Relaxed crystal structures

Cu2Mo3O12 (R-3c), relaxed in r2SCAN+U:
{"group": "R-3c", "cell": {"a": 9.1, "c": 23.732}, "sites": [["Cu", "12c", 0, 0, 0.1439], ["Mo", "18e", 0.2805, 0, 0.25], ["O", "36f", 0.1453, -0.0485, 0.1911], ["O", "36f", 0.1884, 0.1518, 0.0962]]}

Rb3MoO5 (I4/mcm), relaxed in r2SCAN+U:
{"group": "I4/mcm", "cell": {"a": 7.686, "c": 12.389}, "sites": [["Rb", "4a", 0, 0, 0.25], ["Rb", "8h", 0.686, 0.186, 0], ["Mo", "4b", 0, 0.5, 0.25], ["O", "4c", 0, 0, 0], ["O", "16l", 0.1312, 0.6312, 0.1653]]}

K3MoO5 (P21/c), relaxed in r2SCAN+U:
{"group": "P2_1/c", "cell": {"a": 7.677, "b": 7.554, "c": 11.718, "beta": 90.62}, "sites": [["K", "4e", 0.2691, 0.2525, 0.0182], ["K", "4e", 0.0505, 0.5504, 0.243], ["K", "4e", 0.4527, 0.9475, 0.2572], ["Mo", "4e", 0.2412, 0.7354, 0.5005], ["O", "4e", 0.2522, 0.2486, 0.2835], ["O", "4e", 0.1694, 0.5746, 0.5992], ["O", "4e", 0.3428, 0.9071, 0.5794], ["O", "4e", 0.0655, 0.8203, 0.4189], ["O", "4e", 0.3923, 0.6404, 0.4049]]}

K3MoO5 (P4/nmm), relaxed in r2SCAN+U:
{"group": "P4/nmm", "origin": 2, "cell": {"a": 8.067, "c": 5.612}, "sites": [["K", "2c", 0.25, 0.25, 0.4376], ["K", "4d", 0, 0, 0], ["Mo", "2b", 0.75, 0.25, 0.5], ["O", "2c", 0.25, 0.25, 0.8953], ["O", "8i", 0.25, 0.5716, 0.3165]]}

K3MoO5 (P4/nmm), relaxed in HSE06:
{"group": "P4/nmm", "origin": 2, "cell": {"a": 8.101, "c": 5.683}, "sites": [["K", "2c", 0.25, 0.25, 0.4397], ["K", "4d", 0, 0, 0], ["Mo", "2b", 0.75, 0.25, 0.5], ["O", "2c", 0.25, 0.25, 0.8963], ["O", "8i", 0.25, 0.5737, 0.3199]]}

Na3MoO5 (P4/nmm), relaxed in r2SCAN+U:
{"group": "P4/nmm", "origin": 2, "cell": {"a": 7.436, "c": 4.931}, "sites": [["Na", "2c", 0.25, 0.25, 0.3792], ["Na", "4d", 0, 0, 0], ["Mo", "2b", 0.75, 0.25, 0.5], ["O", "2c", 0.25, 0.25, 0.8599], ["O", "8i", 0.25, 0.5583, 0.2883]]}

Na3MoO5 (P42/ncm), relaxed in r2SCAN+U:
{"group": "P4_2/ncm", "origin": 2, "cell": {"a": 7.477, "c": 9.789}, "sites": [["Na", "4e", 0.25, 0.25, 0.0644], ["Na", "8i", 0.0283, 0.0283, 0.2661], ["Mo", "4a", 0.75, 0.25, 0], ["O", "4e", 0.25, 0.25, 0.3247], ["O", "16j", 0.0589, 0.748, 0.8937]]}

K3Mo2O8 (C2/m), relaxed in r2SCAN+U:
{"group": "C2/m", "cell": {"a": 10.23, "b": 6.149, "c": 7.684, "beta": 111.9}, "sites": [["K", "2a", 0, 0, 0], ["K", "4i", 0.8094, 0, 0.4127], ["Mo", "4i", 0.432, 0, 0.2102], ["O", "4i", 0.3822, 0, 0.9516], ["O", "4i", 0.2737, 0, 0.2472], ["O", "8j", 0.5244, 0.2362, 0.3129]]}

K3MoO5 (P63mc), relaxed in r2SCAN+U:
{"group": "P6_3mc", "cell": {"a": 8.472, "c": 5.665}, "sites": [["K", "6c", 0.1551, 0.8449, 0.25], ["Mo", "2b", "1/3", "2/3", 0.8077], ["O", "2a", 0, 0, 0.4975], ["O", "2b", "1/3", "2/3", 0.1204], ["O", "6c", 0.218, 0.782, 0.7142]]}

K3MoO5 (P-3m1), relaxed in r2SCAN+U:
{"group": "P-3m1", "cell": {"a": 8.472, "c": 5.673}, "sites": [["K", "6i", 0.1552, 0.8448, 0.2584], ["Mo", "2d", "1/3", "2/3", 0.817], ["O", "1a", 0, 0, 0], ["O", "1b", 0, 0, 0.5], ["O", "2d", "1/3", "2/3", 0.1293], ["O", "6i", 0.218, 0.782, 0.7243]]}

K3MoO5 (P3m1), relaxed in r2SCAN+U:
{"group": "P3m1", "cell": {"a": 8.616, "c": 5.316}, "sites": [["K", "3d", 0.5065, 0.4935, 0], ["K", "3d", 0.814, 0.186, 0.4996], ["Mo", "1a", 0, 0, 0.9277], ["Mo", "1b", "1/3", "2/3", 0.4321], ["O", "1a", 0, 0, 0.5945], ["O", "1b", "1/3", "2/3", 0.1011], ["O", "1c", "2/3", "1/3", 0.1446], ["O", "1c", "2/3", "1/3", 0.8575], ["O", "3d", 0.448, 0.552, 0.5223], ["O", "3d", 0.886, 0.114, 0.0229]]}
